Relaxed structures from a DFT study of these cases:
- HfCl4 adsorbed on a full inhibitor layer of 3-hexyne (bound by hexyne → C6H9* + ½ H2; 2.8 per nm²) on bare TiN(100)
- HfCl4 adsorbed on a full inhibitor layer of 3-hexyne (bound by hexyne → C6H9* + ½ H2; 2.8 per nm²), less one molecule per cell, on bare TiN(100)
- the reaction HfCl4 → HfCl3* + Cl* at a full inhibitor layer of 3-hexyne (bound by hexyne → C6H9* + ½ H2; 2.8 per nm²), less one molecule per cell, on bare TiN(100)

They can include metastable forms and reference structures, such as a clean host or a free molecule. Learned potentials proposed many of the starting structures, and made any amorphous part.

A slab (C30Cl4H45HfN80Ti80), relaxed in r2SCAN+rVV10 with the first 80 atoms held:
240
Lattice="13.3585 0 0 0 13.3585 0 0 0 27.5" pbc="T T F"
N 0 0 6
N 6.679 0 6
Ti 4.676 0.668 6
Ti 11.355 0.668 6
N 2.672 1.336 6
N 9.351 1.336 6
Ti 0.668 2.004 6
Ti 7.347 2.004 6
N 5.343 2.672 6
N 12.023 2.672 6
Ti 3.34 3.34 6
Ti 10.019 3.34 6
N 1.336 4.008 6
N 8.015 4.008 6
Ti 6.011 4.676 6
Ti 12.691 4.676 6
N 4.008 5.343 6
N 10.687 5.343 6
Ti 2.004 6.011 6
Ti 8.683 6.011 6
N 0 6.679 6
N 6.679 6.679 6
Ti 4.676 7.347 6
Ti 11.355 7.347 6
N 2.672 8.015 6
N 9.351 8.015 6
Ti 0.668 8.683 6
Ti 7.347 8.683 6
N 5.343 9.351 6
N 12.023 9.351 6
Ti 3.34 10.019 6
Ti 10.019 10.019 6
N 1.336 10.687 6
N 8.015 10.687 6
Ti 6.011 11.355 6
Ti 12.691 11.355 6
N 4.008 12.023 6
N 10.687 12.023 6
Ti 2.004 12.691 6
Ti 8.683 12.691 6
Ti 0 0 8.112
Ti 6.679 0 8.112
N 4.676 0.668 8.112
N 11.355 0.668 8.112
Ti 2.672 1.336 8.112
Ti 9.351 1.336 8.112
N 0.668 2.004 8.112
N 7.347 2.004 8.112
Ti 5.343 2.672 8.112
Ti 12.023 2.672 8.112
N 3.34 3.34 8.112
N 10.019 3.34 8.112
Ti 1.336 4.008 8.112
Ti 8.015 4.008 8.112
N 6.011 4.676 8.112
N 12.691 4.676 8.112
Ti 4.008 5.343 8.112
Ti 10.687 5.343 8.112
N 2.004 6.011 8.112
N 8.683 6.011 8.112
Ti 0 6.679 8.112
Ti 6.679 6.679 8.112
N 4.676 7.347 8.112
N 11.355 7.347 8.112
Ti 2.672 8.015 8.112
Ti 9.351 8.015 8.112
N 0.668 8.683 8.112
N 7.347 8.683 8.112
Ti 5.343 9.351 8.112
Ti 12.023 9.351 8.112
N 3.34 10.019 8.112
N 10.019 10.019 8.112
Ti 1.336 10.687 8.112
Ti 8.015 10.687 8.112
N 6.011 11.355 8.112
N 12.691 11.355 8.112
Ti 4.008 12.023 8.112
Ti 10.687 12.023 8.112
N 2.004 12.691 8.112
N 8.683 12.691 8.112
N 13.351 0.001 10.24
Ti 4.702 0.658 10.221
Ti 11.335 0.692 10.242
N 2.675 1.333 10.234
Ti 0.649 2.005 10.217
Ti 7.368 1.982 10.226
N 5.352 2.675 10.237
Ti 10.048 3.342 10.24
Ti 3.348 3.359 10.216
N 1.335 4.014 10.236
N 8.016 4.008 10.242
Ti 5.99 4.708 10.22
Ti 12.664 4.666 10.215
N 4.004 5.352 10.248
Ti 2.033 6.026 10.241
Ti 8.689 6.017 10.246
N 0.006 6.68 10.236
Ti 11.35 7.323 10.236
N 9.343 8.015 10.248
Ti 0.689 8.71 10.21
Ti 7.315 8.675 10.246
N 12.016 9.348 10.238
Ti 9.989 10.024 10.231
N 1.345 10.688 10.244
N 8.013 10.679 10.249
Ti 6.034 11.349 10.248
Ti 12.712 11.351 10.223
N 4.014 12.017 10.248
N 10.684 12.027 10.245
Ti 1.997 12.662 10.22
Ti 8.656 12.695 10.233
N 6.678 13.356 10.245
N 9.353 1.336 10.254
N 12.027 2.668 10.252
N 10.681 5.341 10.256
N 6.679 6.68 10.261
Ti 4.678 7.355 10.26
N 2.673 8.016 10.259
N 5.338 9.354 10.264
Ti 3.346 10 10.251
Ti 0 -0.001 12.229
Ti 2.674 1.337 12.211
Ti 5.345 2.671 12.224
Ti 1.339 4.005 12.218
Ti 8.019 4.018 12.223
Ti 13.349 6.679 12.232
Ti 9.357 8.001 12.247
Ti 12.021 9.357 12.219
Ti 4.009 12.024 12.242
Ti 10.689 12.026 12.231
N 0.694 1.994 12.333
N 7.342 2.035 12.308
N 9.999 3.322 12.332
N 6.023 4.65 12.305
N 12.715 4.697 12.292
N 1.996 6.002 12.344
N 0.632 8.681 12.269
N 7.356 8.658 12.326
N 3.354 10.031 12.345
N 10.031 10.015 12.346
Ti 8.01 10.677 12.346
N 6.007 11.385 12.323
N 8.695 12.673 12.324
Ti 6.676 0.014 12.404
N 4.663 0.676 12.366
N 11.365 0.663 12.375
Ti 9.338 1.328 12.364
Ti 12.049 2.68 12.375
N 3.332 3.323 12.355
Ti 3.995 5.326 12.391
Ti 10.706 5.316 12.402
N 8.684 6.002 12.379
Ti 6.638 6.662 12.386
N 4.659 7.373 12.364
N 11.358 7.352 12.394
Ti 2.646 8.034 12.356
Ti 1.331 10.705 12.403
N 12.679 11.36 12.373
N 2.005 12.703 12.365
Ti 5.341 9.365 12.473
C 6.762 0.249 14.638
H 0.981 6.107 14.557
C 1.358 10.537 14.646
C 12.504 2.891 14.682
C 10.759 4.853 14.728
C 4.076 5.216 14.651
H 13.277 7.545 14.739
C 5.651 9.625 14.698
C 7.934 0.705 14.832
C 9.234 1.092 14.832
C 11.642 3.79 14.797
H 9.726 4.512 14.771
C 5.161 5.841 14.827
C 6.408 6.39 14.814
C 2.015 8.013 14.778
H 8.943 8.399 14.813
C 1.753 9.338 14.816
C 6.854 10.064 14.78
C 8.15 10.408 14.819
H 7.52 4.534 14.948
H 10.189 9.665 14.926
H 10.18 12.493 14.862
H 2.515 13.019 14.937
H 11.29 0.495 15.045
H 9.448 2.147 15.01
H 2.142 4.359 14.999
C 0.863 7.081 15.045
H 6.479 7.459 15.015
H 3.01 7.648 15.019
H 8.384 11.459 14.974
H 13.223 0.946 15.143
H 8.493 6.007 15.141
H 4.749 0.505 15.217
H 1.068 2.188 15.17
H 3.848 2.546 15.169
H 10.759 6.996 15.184
C 9.182 9.384 15.238
H 0.158 12.186 15.241
C 10.303 0.128 15.312
C 7.536 5.549 15.37
H 5.363 12.25 15.434
C 0.026 1.986 15.451
C 3.083 4.537 15.536
C 11.034 6.042 15.641
C 1.014 11.616 15.626
C 5.628 13.307 15.559
H 12.09 6.091 15.891
C 4.836 9.378 15.944
H 3.891 9.922 15.867
C 2.192 12.556 15.873
C 3.63 3.195 16.023
H 4.553 8.321 15.963
H 0.751 6.85 16.116
H 9.192 9.246 16.325
H 3.041 12.007 16.284
H 2.831 5.17 16.394
H 10.27 13.339 16.397
H 7.469 5.431 16.458
H 4.559 3.335 16.577
H 10.485 5.955 16.585
H 0.69 11.183 16.579
H 1.928 13.349 16.576
H 2.911 2.683 16.668
C 5.907 0.258 17.025
C 13.205 2.124 16.959
H 6.149 1.315 17.155
H 12.178 1.895 17.245
C 5.558 9.723 17.241
H 0.058 3.15 17.268
Cl 12.074 9.079 17.338
H 5.862 10.772 17.256
H 6.463 9.119 17.351
H 6.759 13.035 17.385
H 0.515 1.456 17.506
H 5.043 0.024 17.652
H 4.923 9.541 18.11
Cl 2.297 8.368 18.293
Cl 13.031 5.721 18.841
Hf 0.094 7.988 18.826
Cl 13.061 8.833 20.929

A slab (C30H45N80Ti80), relaxed in r2SCAN+rVV10 with the first 80 atoms held:
235
Lattice="13.3585 0 0 0 13.3585 0 0 0 25" pbc="T T F"
N 0 0 6
N 6.679 0 6
Ti 4.676 0.668 6
Ti 11.355 0.668 6
N 2.672 1.336 6
N 9.351 1.336 6
Ti 0.668 2.004 6
Ti 7.347 2.004 6
N 5.343 2.672 6
N 12.023 2.672 6
Ti 3.34 3.34 6
Ti 10.019 3.34 6
N 1.336 4.008 6
N 8.015 4.008 6
Ti 6.011 4.676 6
Ti 12.691 4.676 6
N 4.008 5.343 6
N 10.687 5.343 6
Ti 2.004 6.011 6
Ti 8.683 6.011 6
N 0 6.679 6
N 6.679 6.679 6
Ti 4.676 7.347 6
Ti 11.355 7.347 6
N 2.672 8.015 6
N 9.351 8.015 6
Ti 0.668 8.683 6
Ti 7.347 8.683 6
N 5.343 9.351 6
N 12.023 9.351 6
Ti 3.34 10.019 6
Ti 10.019 10.019 6
N 1.336 10.687 6
N 8.015 10.687 6
Ti 6.011 11.355 6
Ti 12.691 11.355 6
N 4.008 12.023 6
N 10.687 12.023 6
Ti 2.004 12.691 6
Ti 8.683 12.691 6
Ti 0 0 8.112
Ti 6.679 0 8.112
N 4.676 0.668 8.112
N 11.355 0.668 8.112
Ti 2.672 1.336 8.112
Ti 9.351 1.336 8.112
N 0.668 2.004 8.112
N 7.347 2.004 8.112
Ti 5.343 2.672 8.112
Ti 12.023 2.672 8.112
N 3.34 3.34 8.112
N 10.019 3.34 8.112
Ti 1.336 4.008 8.112
Ti 8.015 4.008 8.112
N 6.011 4.676 8.112
N 12.691 4.676 8.112
Ti 4.008 5.343 8.112
Ti 10.687 5.343 8.112
N 2.004 6.011 8.112
N 8.683 6.011 8.112
Ti 0 6.679 8.112
Ti 6.679 6.679 8.112
N 4.676 7.347 8.112
N 11.355 7.347 8.112
Ti 2.672 8.015 8.112
Ti 9.351 8.015 8.112
N 0.668 8.683 8.112
N 7.347 8.683 8.112
Ti 5.343 9.351 8.112
Ti 12.023 9.351 8.112
N 3.34 10.019 8.112
N 10.019 10.019 8.112
Ti 1.336 10.687 8.112
Ti 8.015 10.687 8.112
N 6.011 11.355 8.112
N 12.691 11.355 8.112
Ti 4.008 12.023 8.112
Ti 10.687 12.023 8.112
N 2.004 12.691 8.112
N 8.683 12.691 8.112
N 13.351 0.002 10.239
Ti 4.702 0.658 10.217
Ti 11.334 0.691 10.242
N 2.674 1.333 10.233
Ti 0.648 2.006 10.217
Ti 7.368 1.983 10.226
N 5.351 2.676 10.236
Ti 10.047 3.343 10.242
Ti 3.348 3.36 10.217
N 1.334 4.015 10.237
N 8.016 4.008 10.242
Ti 5.989 4.708 10.221
Ti 12.664 4.669 10.217
N 4.004 5.353 10.249
Ti 2.033 6.026 10.244
Ti 8.691 6.016 10.246
N 0.007 6.681 10.237
Ti 11.351 7.322 10.235
N 9.344 8.014 10.248
Ti 0.688 8.71 10.21
Ti 7.316 8.674 10.246
N 12.016 9.348 10.236
Ti 3.346 10 10.25
Ti 9.99 10.023 10.23
N 1.346 10.688 10.241
Ti 6.035 11.347 10.245
Ti 12.713 11.352 10.222
N 4.014 12.017 10.246
N 10.684 12.026 10.244
Ti 1.996 12.663 10.219
Ti 8.657 12.696 10.232
N 6.678 13.356 10.244
N 9.353 1.336 10.255
N 12.027 2.669 10.252
N 10.681 5.34 10.258
N 6.679 6.68 10.262
Ti 4.678 7.355 10.262
N 2.673 8.017 10.261
N 5.339 9.354 10.263
N 8.014 10.679 10.25
Ti 0.002 -0.001 12.229
Ti 2.674 1.336 12.209
Ti 5.345 2.67 12.222
Ti 1.34 4.006 12.22
Ti 8.02 4.018 12.223
Ti 13.349 6.68 12.236
Ti 9.357 8.001 12.248
Ti 12.021 9.357 12.216
Ti 4.008 12.023 12.237
Ti 10.69 12.028 12.23
N 0.691 1.997 12.33
N 7.341 2.033 12.312
N 9.998 3.321 12.33
N 6.022 4.651 12.305
N 12.715 4.694 12.295
N 0.631 8.684 12.269
N 7.357 8.659 12.327
N 3.356 10.031 12.341
N 10.031 10.015 12.345
Ti 8.015 10.678 12.345
N 6.007 11.384 12.317
N 8.694 12.672 12.324
Ti 6.675 0.013 12.395
N 4.664 0.673 12.351
N 11.364 0.663 12.377
Ti 9.332 1.325 12.369
Ti 12.042 2.679 12.362
N 3.333 3.321 12.358
Ti 3.995 5.325 12.396
Ti 10.709 5.322 12.421
N 1.995 6.005 12.353
N 8.685 6.002 12.379
Ti 6.638 6.662 12.387
N 4.661 7.375 12.367
N 11.358 7.351 12.397
Ti 2.644 8.035 12.354
Ti 1.329 10.709 12.4
N 12.679 11.36 12.373
N 2.007 12.706 12.371
Ti 5.345 9.369 12.472
H 0.758 6.222 14.503
C 6.709 0.205 14.648
C 4.086 5.212 14.648
C 1.403 10.576 14.624
C 12.537 2.853 14.718
H 9.746 4.457 14.742
C 10.777 4.809 14.711
C 5.67 9.647 14.692
C 7.876 0.668 14.837
C 9.171 1.087 14.822
H 4.324 1.576 14.826
C 11.663 3.735 14.794
C 5.172 5.838 14.831
C 6.418 6.385 14.819
H 13.182 7.712 14.843
C 1.949 8.032 14.809
H 8.951 8.382 14.822
C 1.755 9.366 14.822
C 6.875 10.075 14.796
C 8.176 10.4 14.835
H 10.209 9.638 14.92
H 10.195 12.525 14.86
H 13.284 0.897 15.026
H 9.348 2.147 15.014
H 7.522 4.526 14.953
H 6.491 7.456 15.017
H 2.927 7.608 15.023
H 8.426 11.447 14.995
H 11.242 0.57 15.09
H 1.128 2.146 15.062
H 2.053 4.771 15.11
H 8.509 5.991 15.124
C 0.742 7.164 15.07
H 4.911 12.5 15.088
C 9.202 9.365 15.244
C 10.264 0.159 15.325
H 10.693 6.907 15.331
H 1.718 12.543 15.346
C 0.102 1.919 15.383
C 7.55 5.543 15.368
H 0.055 12.015 15.368
H 3.19 3.509 15.477
C 3.052 4.596 15.525
C 5.537 13.283 15.534
C 1.081 11.679 15.579
C 11.027 5.939 15.71
C 4.694 1.177 15.776
H 3.898 9.986 15.82
H 12.087 6.023 15.933
H 4.477 8.35 15.864
C 4.812 9.39 15.902
H 0.675 6.863 16.121
H 5.282 1.959 16.26
H 9.223 9.227 16.331
H 3.83 0.95 16.408
H 10.206 13.357 16.407
H 7.495 5.433 16.458
H 5.879 12.884 16.495
H 10.511 5.756 16.659
C 0.012 1.956 16.907
C 3.103 5.06 16.978
H 2.958 6.141 17.044
C 1.21 11.305 17.052
H 12.378 1.651 17.242
C 5.499 9.638 17.239
H 0.193 2.967 17.273
H 0.564 10.459 17.291
H 5.846 10.67 17.319
H 2.237 11.014 17.286
H 0.752 1.288 17.353
H 4.077 4.829 17.415
H 6.371 8.988 17.351
H 2.332 4.572 17.577
H 0.935 12.139 17.701
H 4.819 9.439 18.071

A slab (C24Cl4H36HfN80Ti80), relaxed in r2SCAN+rVV10 with the first 80 atoms held:
225
Lattice="13.3585 0 0 0 13.3585 0 0 0 25" pbc="T T F"
N 0 0 6
N 6.679 0 6
Ti 4.676 0.668 6
Ti 11.355 0.668 6
N 2.672 1.336 6
N 9.351 1.336 6
Ti 0.668 2.004 6
Ti 7.347 2.004 6
N 5.343 2.672 6
N 12.023 2.672 6
Ti 3.34 3.34 6
Ti 10.019 3.34 6
N 1.336 4.008 6
N 8.015 4.008 6
Ti 6.011 4.676 6
Ti 12.691 4.676 6
N 4.008 5.343 6
N 10.687 5.343 6
Ti 2.004 6.011 6
Ti 8.683 6.011 6
N 0 6.679 6
N 6.679 6.679 6
Ti 4.676 7.347 6
Ti 11.355 7.347 6
N 2.672 8.015 6
N 9.351 8.015 6
Ti 0.668 8.683 6
Ti 7.347 8.683 6
N 5.343 9.351 6
N 12.023 9.351 6
Ti 3.34 10.019 6
Ti 10.019 10.019 6
N 1.336 10.687 6
N 8.015 10.687 6
Ti 6.011 11.355 6
Ti 12.691 11.355 6
N 4.008 12.023 6
N 10.687 12.023 6
Ti 2.004 12.691 6
Ti 8.683 12.691 6
Ti 0 0 8.112
Ti 6.679 0 8.112
N 4.676 0.668 8.112
N 11.355 0.668 8.112
Ti 2.672 1.336 8.112
Ti 9.351 1.336 8.112
N 0.668 2.004 8.112
N 7.347 2.004 8.112
Ti 5.343 2.672 8.112
Ti 12.023 2.672 8.112
N 3.34 3.34 8.112
N 10.019 3.34 8.112
Ti 1.336 4.008 8.112
Ti 8.015 4.008 8.112
N 6.011 4.676 8.112
N 12.691 4.676 8.112
Ti 4.008 5.343 8.112
Ti 10.687 5.343 8.112
N 2.004 6.011 8.112
N 8.683 6.011 8.112
Ti 0 6.679 8.112
Ti 6.679 6.679 8.112
N 4.676 7.347 8.112
N 11.355 7.347 8.112
Ti 2.672 8.015 8.112
Ti 9.351 8.015 8.112
N 0.668 8.683 8.112
N 7.347 8.683 8.112
Ti 5.343 9.351 8.112
Ti 12.023 9.351 8.112
N 3.34 10.019 8.112
N 10.019 10.019 8.112
Ti 1.336 10.687 8.112
Ti 8.015 10.687 8.112
N 6.011 11.355 8.112
N 12.691 11.355 8.112
Ti 4.008 12.023 8.112
Ti 10.687 12.023 8.112
N 2.004 12.691 8.112
N 8.683 12.691 8.112
N 13.348 0.005 10.234
Ti 4.707 0.659 10.211
Ti 11.331 0.688 10.237
N 2.674 1.339 10.229
Ti 0.644 2.018 10.212
Ti 7.372 1.982 10.224
N 5.353 2.673 10.232
Ti 10.044 3.335 10.234
Ti 3.349 3.363 10.208
N 1.332 4.014 10.234
N 8.018 4.006 10.238
Ti 5.999 4.699 10.211
Ti 12.666 4.69 10.229
N 4.005 5.348 10.24
Ti 2.012 6.02 10.227
Ti 8.693 6.016 10.246
Ti 4.699 7.34 10.227
Ti 11.37 7.335 10.249
Ti 7.32 8.674 10.233
N 5.343 9.354 10.244
Ti 3.355 10.01 10.229
Ti 10.011 10.011 10.249
N 1.342 10.682 10.248
Ti 12.698 11.338 10.221
Ti 6.035 11.351 10.229
N 4.016 12.022 10.234
N 10.682 12.024 10.245
Ti 1.996 12.673 10.21
Ti 8.658 12.694 10.23
N 6.681 13.355 10.24
N 9.353 1.333 10.252
N 12.025 2.674 10.252
N 10.68 5.344 10.267
N 0.008 6.687 10.261
N 6.688 6.674 10.253
N 2.666 8.022 10.272
N 9.349 8.012 10.252
N 12.019 9.348 10.264
N 8.019 10.676 10.256
Ti 0.655 8.704 10.42
Ti 13.351 0.022 12.217
Ti 2.674 1.337 12.202
Ti 5.345 2.665 12.217
Ti 1.35 3.998 12.221
Ti 8.018 4.014 12.221
Ti 4.026 12.034 12.221
Ti 10.682 12.037 12.236
N 4.667 0.676 12.342
N 0.691 2 12.33
N 7.341 2.03 12.313
N 3.339 3.317 12.344
N 9.994 3.314 12.316
N 6.022 4.641 12.286
N 12.705 4.674 12.293
N 2.029 6.001 12.324
Ti 13.348 6.635 12.343
N 4.67 7.365 12.338
Ti 2.744 7.998 12.276
Ti 9.335 7.987 12.256
N 7.349 8.65 12.319
N 3.359 10.042 12.34
N 9.999 10.023 12.336
Ti 1.365 10.772 12.328
N 6.01 11.382 12.306
N 12.684 11.39 12.335
N 2.019 12.74 12.312
N 8.688 12.667 12.316
Ti 6.679 0.009 12.386
N 11.359 0.668 12.366
Ti 9.331 1.32 12.375
Ti 12.039 2.686 12.376
Ti 4.001 5.305 12.373
Ti 10.693 5.317 12.441
N 8.68 5.995 12.378
Ti 6.628 6.661 12.393
N 11.343 7.333 12.387
Ti 5.349 9.381 12.423
Ti 11.987 9.381 12.352
Ti 8.001 10.668 12.359
N 0.688 8.705 12.554
H 9.527 8.749 14.524
C 6.679 0.149 14.643
C 5.436 9.566 14.631
C 12.449 2.784 14.708
H 9.64 4.317 14.654
C 10.654 4.712 14.747
C 3.996 5.115 14.65
C 6.306 6.343 14.716
Hf 0.756 8.8 14.73
H 10.062 12.36 14.747
C 7.846 0.6 14.824
C 9.159 0.98 14.79
C 11.566 3.659 14.799
C 5.056 5.772 14.78
Cl 0.238 6.427 14.836
C 6.613 10.023 14.806
C 7.942 10.246 14.847
Cl 1.521 11.147 14.838
H 4.329 1.529 14.867
H 1.971 4.528 14.919
H 7.391 4.482 14.914
Cl 11.874 9.565 14.903
H 11.204 0.326 15.022
H 13.193 0.806 14.964
H 6.337 7.405 14.962
H 4.867 12.428 14.971
H 9.377 2.017 15.056
H 8.389 5.939 15.075
H 8.294 11.249 15.075
H 1.014 2.064 15.164
C 10.202 13.33 15.246
C 7.423 5.507 15.311
H 3.869 8.305 15.302
C 8.791 9.065 15.278
C 13.328 1.811 15.389
H 3.169 3.345 15.385
C 2.941 4.416 15.419
H 10.613 6.771 15.523
H 8.169 8.209 15.53
C 5.49 13.171 15.484
C 4.409 9.199 15.652
H 3.661 9.994 15.696
C 4.649 1.049 15.797
C 10.737 5.746 15.88
H 9.387 9.311 16.16
H 10.144 13.122 16.32
H 3.757 0.78 16.367
H 5.224 1.781 16.368
H 7.344 5.416 16.401
H 11.692 5.7 16.397
H 5.811 12.694 16.416
H 9.959 5.552 16.622
C 13.114 1.761 16.9
C 2.821 4.886 16.866
H 2.568 5.945 16.909
H 5.695 8.129 17.033
Cl 1.409 8.574 17.03
C 4.971 8.947 17.046
H 12.093 1.46 17.134
H 13.281 2.746 17.337
H 0.443 1.051 17.364
H 2.041 4.328 17.389
H 3.766 4.737 17.392
H 5.481 9.839 17.415
H 4.173 8.69 17.743

A slab (C24Cl4H36HfN80Ti80), relaxed in r2SCAN+rVV10 with the first 80 atoms held:
225
Lattice="13.3585 0 0 0 13.3585 0 0 0 25" pbc="T T F"
N 0 0 6
N 6.679 0 6
Ti 4.676 0.668 6
Ti 11.355 0.668 6
N 2.672 1.336 6
N 9.351 1.336 6
Ti 0.668 2.004 6
Ti 7.347 2.004 6
N 5.343 2.672 6
N 12.023 2.672 6
Ti 3.34 3.34 6
Ti 10.019 3.34 6
N 1.336 4.008 6
N 8.015 4.008 6
Ti 6.011 4.676 6
Ti 12.691 4.676 6
N 4.008 5.343 6
N 10.687 5.343 6
Ti 2.004 6.011 6
Ti 8.683 6.011 6
N 0 6.679 6
N 6.679 6.679 6
Ti 4.676 7.347 6
Ti 11.355 7.347 6
N 2.672 8.015 6
N 9.351 8.015 6
Ti 0.668 8.683 6
Ti 7.347 8.683 6
N 5.343 9.351 6
N 12.023 9.351 6
Ti 3.34 10.019 6
Ti 10.019 10.019 6
N 1.336 10.687 6
N 8.015 10.687 6
Ti 6.011 11.355 6
Ti 12.691 11.355 6
N 4.008 12.023 6
N 10.687 12.023 6
Ti 2.004 12.691 6
Ti 8.683 12.691 6
Ti 0 0 8.112
Ti 6.679 0 8.112
N 4.676 0.668 8.112
N 11.355 0.668 8.112
Ti 2.672 1.336 8.112
Ti 9.351 1.336 8.112
N 0.668 2.004 8.112
N 7.347 2.004 8.112
Ti 5.343 2.672 8.112
Ti 12.023 2.672 8.112
N 3.34 3.34 8.112
N 10.019 3.34 8.112
Ti 1.336 4.008 8.112
Ti 8.015 4.008 8.112
N 6.011 4.676 8.112
N 12.691 4.676 8.112
Ti 4.008 5.343 8.112
Ti 10.687 5.343 8.112
N 2.004 6.011 8.112
N 8.683 6.011 8.112
Ti 0 6.679 8.112
Ti 6.679 6.679 8.112
N 4.676 7.347 8.112
N 11.355 7.347 8.112
Ti 2.672 8.015 8.112
Ti 9.351 8.015 8.112
N 0.668 8.683 8.112
N 7.347 8.683 8.112
Ti 5.343 9.351 8.112
Ti 12.023 9.351 8.112
N 3.34 10.019 8.112
N 10.019 10.019 8.112
Ti 1.336 10.687 8.112
Ti 8.015 10.687 8.112
N 6.011 11.355 8.112
N 12.691 11.355 8.112
Ti 4.008 12.023 8.112
Ti 10.687 12.023 8.112
N 2.004 12.691 8.112
N 8.683 12.691 8.112
N 13.349 0.005 10.234
Ti 4.708 0.659 10.21
Ti 11.332 0.688 10.235
N 2.675 1.339 10.229
Ti 0.644 2.018 10.213
Ti 7.372 1.982 10.223
N 5.353 2.673 10.232
Ti 10.044 3.336 10.235
Ti 3.349 3.363 10.208
N 1.332 4.014 10.234
N 8.019 4.007 10.238
Ti 6.001 4.7 10.211
Ti 12.666 4.69 10.229
N 4.005 5.348 10.24
Ti 2.01 6.02 10.227
Ti 8.693 6.017 10.248
Ti 4.7 7.342 10.228
Ti 11.369 7.336 10.25
Ti 7.319 8.672 10.234
N 5.343 9.354 10.243
Ti 3.354 10.01 10.229
Ti 10.011 10.009 10.247
N 1.342 10.682 10.248
Ti 6.034 11.349 10.229
Ti 12.698 11.339 10.221
N 4.016 12.022 10.234
N 10.682 12.024 10.244
Ti 1.997 12.673 10.21
Ti 8.659 12.695 10.229
N 6.681 13.355 10.24
N 9.353 1.334 10.252
N 12.024 2.674 10.251
N 10.68 5.344 10.267
N 0.008 6.687 10.26
N 6.688 6.673 10.255
N 2.666 8.023 10.272
N 9.349 8.011 10.251
N 12.02 9.348 10.264
N 8.019 10.676 10.256
Ti 0.656 8.704 10.419
Ti 13.352 0.022 12.217
Ti 2.674 1.338 12.202
Ti 5.345 2.664 12.216
Ti 1.35 3.997 12.222
Ti 8.018 4.014 12.221
Ti 4.027 12.035 12.222
Ti 10.683 12.039 12.234
N 4.668 0.676 12.343
N 0.691 2.001 12.332
N 7.341 2.029 12.314
N 3.34 3.318 12.342
N 9.994 3.314 12.314
N 6.021 4.64 12.286
N 12.704 4.673 12.294
N 2.027 6.001 12.325
Ti 13.347 6.633 12.342
N 4.67 7.366 12.34
Ti 2.743 7.998 12.277
Ti 9.336 7.987 12.259
N 7.348 8.65 12.314
N 3.36 10.042 12.34
N 10.001 10.024 12.332
Ti 1.364 10.773 12.328
N 6.011 11.383 12.305
N 12.684 11.39 12.335
N 2.019 12.74 12.313
N 8.689 12.666 12.316
Ti 6.682 0.007 12.385
N 11.36 0.668 12.365
Ti 9.329 1.318 12.377
Ti 12.037 2.685 12.373
Ti 4.001 5.307 12.366
Ti 10.692 5.32 12.446
N 8.679 5.995 12.382
Ti 6.628 6.66 12.402
N 11.342 7.333 12.388
Ti 5.348 9.383 12.429
Ti 11.985 9.383 12.35
Ti 8.005 10.669 12.351
N 0.688 8.704 12.552
H 9.586 8.727 14.474
C 6.679 0.134 14.648
H 9.634 4.307 14.639
C 5.476 9.591 14.627
C 12.443 2.776 14.719
C 10.646 4.705 14.741
C 3.963 5.109 14.654
C 6.285 6.321 14.711
Hf 0.757 8.792 14.725
H 10.093 12.381 14.738
C 7.846 0.588 14.821
C 9.155 0.985 14.781
C 11.559 3.65 14.8
C 5.026 5.756 14.78
Cl 0.206 6.427 14.833
C 6.665 10.024 14.802
Cl 1.523 11.138 14.839
H 4.361 1.555 14.87
H 7.346 4.443 14.892
H 1.933 4.527 14.867
Cl 11.88 9.579 14.912
C 7.998 10.202 14.85
H 11.206 0.366 15.035
H 13.204 0.803 14.956
H 9.356 2.024 15.05
H 6.317 7.374 14.998
H 4.847 12.443 14.965
H 8.359 5.885 15.09
H 8.395 11.184 15.094
H 1.014 2.069 15.165
C 8.811 8.976 15.213
C 10.209 13.35 15.245
H 3.118 3.314 15.295
C 7.384 5.461 15.308
H 8.164 8.113 15.347
C 13.331 1.806 15.389
C 2.896 4.384 15.375
H 3.973 8.293 15.365
H 10.584 6.755 15.535
C 5.484 13.172 15.482
C 4.471 9.224 15.671
H 3.686 9.984 15.681
C 4.668 1.065 15.799
C 10.716 5.728 15.885
H 9.364 9.124 16.144
H 10.14 13.134 16.317
H 3.768 0.812 16.366
H 5.255 1.783 16.375
H 7.292 5.35 16.394
H 11.67 5.687 16.404
H 5.795 12.682 16.412
H 9.937 5.521 16.622
C 2.753 4.786 16.839
C 13.12 1.738 16.899
H 2.508 5.844 16.928
Cl 1.49 8.535 16.996
H 12.102 1.422 17.132
H 5.812 8.281 17.092
C 5.048 9.063 17.072
H 13.276 2.72 17.347
H 1.959 4.209 17.319
H 0.458 1.031 17.354
H 3.686 4.602 17.376
H 5.517 9.994 17.401
H 4.266 8.799 17.785
